Relaxed point defects in Si3Re2 (I4/mmm)

Each is one defect in a periodic cell, named by the atoms that it adds and removes. Nearby atoms may have rearranged, and its site needn't be the most stable one. Unless it was free, the lattice is the bulk crystal's, which may come from another functional.

Cu in place of one Re atom (CuRe23Si36), relaxed in r2SCAN:
60
Lattice="-4.6338 -4.6338 6.7856 -9.2675 -9.2675 0 3.0892 -9.2675 0" pbc="T T T"
Si -3.133 -15.484 0.007
Si -6.185 -15.436 0.005
Si -6.187 -12.35 0.007
Si -3.131 -12.313 0
Si -6.175 -9.269 0.005
Si -3.085 -9.265 0.008
Si 0.004 -9.262 0.005
Si -3.039 -6.217 0
Si 0.018 -6.181 0.007
Si 0.015 -3.095 0.005
Si -3.037 -3.047 0.007
Re -4.629 -4.631 1.449
Re -7.717 -16.99 1.524
Re -7.718 -13.899 1.508
Re -4.628 -13.904 1.507
Re -7.721 -10.808 1.524
Re -4.631 -10.816 1.508
Re -1.54 -10.808 1.507
Re 1.551 -10.803 1.521
Re -7.721 -7.727 1.521
Re -4.63 -7.722 1.507
Re -1.539 -7.714 1.507
Re -1.541 -4.626 1.507
Si -9.261 -15.441 2.706
Si -6.173 -15.443 2.714
Si -9.264 -12.355 2.714
Si -6.176 -12.357 2.706
Si -3.082 -12.36 2.692
Si 0.005 -12.351 2.699
Si -9.263 -9.265 2.668
Si -6.169 -9.267 2.715
Si -3.085 -9.265 2.7
Si -0.001 -9.264 2.715
Si -6.174 -6.179 2.699
Si -3.088 -6.171 2.692
Si -7.717 -20.067 4.116
Si -7.721 -16.99 4.114
Si -10.818 -13.897 4.078
Si -7.719 -13.899 4.073
Si -4.619 -13.901 4.078
Si -7.718 -10.808 4.115
Si -4.621 -10.82 4.078
Si -1.547 -10.815 4.075
Si -7.721 -7.732 4.117
Si -4.623 -7.715 4.075
Si -1.549 -7.711 4.078
Si -4.63 -4.631 4.073
Re -9.266 -21.618 5.277
Re -9.276 -18.524 5.275
Cu -6.177 -18.532 5.276
Re -6.177 -15.45 5.275
Re -9.269 -15.426 5.274
Re -6.168 -12.372 5.274
Re -3.079 -12.36 5.278
Re -9.26 -12.348 5.275
Re -6.161 -9.274 5.275
Re -3.085 -9.265 5.275
Re -6.171 -6.18 5.277
Re -3.091 -6.17 5.278
Si -13.897 -13.899 6.784

Cu in place of one Si atom (CuRe24Si35), relaxed in r2SCAN:
60
Lattice="-4.6338 -4.6338 6.7856 -9.2675 -9.2675 0 3.0892 -9.2675 0" pbc="T T T"
Si -6.172 -15.462 0
Si -3.066 -15.42 0
Si -6.154 -12.379 0
Si -3.086 -12.356 0
Si -6.189 -9.264 0
Si -3.089 -9.268 0
Si 0.011 -9.271 0
Si -3.093 -6.179 0
Si -0.024 -6.156 0
Si -3.113 -3.115 0
Si -0.006 -3.073 0
Cu 0 0 0
Re -7.753 -16.966 1.502
Re -7.723 -13.901 1.501
Re -4.634 -13.892 1.507
Re -7.693 -10.837 1.502
Re -4.628 -10.809 1.503
Re -1.551 -10.811 1.506
Re -7.693 -7.694 1.503
Re -4.627 -7.724 1.506
Re -1.551 -7.726 1.503
Re -4.634 -4.634 1.512
Re -1.545 -4.643 1.507
Re -1.574 -1.574 1.503
Si -9.268 -9.268 2.633
Si -9.267 -15.449 2.707
Si -6.178 -15.447 2.698
Si -9.267 -12.356 2.698
Si -6.179 -12.354 2.707
Si -3.086 -12.359 2.719
Si -0.002 -12.357 2.72
Si -6.178 -9.266 2.699
Si -3.089 -9.268 2.707
Si -0.001 -9.269 2.699
Si -6.176 -6.178 2.72
Si -3.092 -6.176 2.719
Si -7.72 -16.992 4.066
Si -4.636 -16.991 4.066
Si -10.812 -13.9 4.087
Si -7.723 -13.901 4.078
Si -4.634 -13.902 4.087
Si -10.81 -10.812 4.066
Si -7.726 -10.81 4.066
Si -4.633 -10.815 4.079
Si -1.545 -10.813 4.088
Si -4.634 -7.722 4.088
Si -1.545 -7.72 4.079
Si -4.634 -4.634 4.152
Re -9.268 -18.526 5.279
Re -9.262 -15.443 5.283
Re -6.185 -15.445 5.28
Re -9.261 -12.357 5.28
Re -6.184 -12.36 5.283
Re -12.327 -12.327 5.282
Re -3.119 -12.332 5.284
Re -9.268 -9.268 5.274
Re -6.178 -9.276 5.279
Re -3.089 -9.268 5.285
Re -6.208 -6.208 5.282
Re -3.059 -6.203 5.284
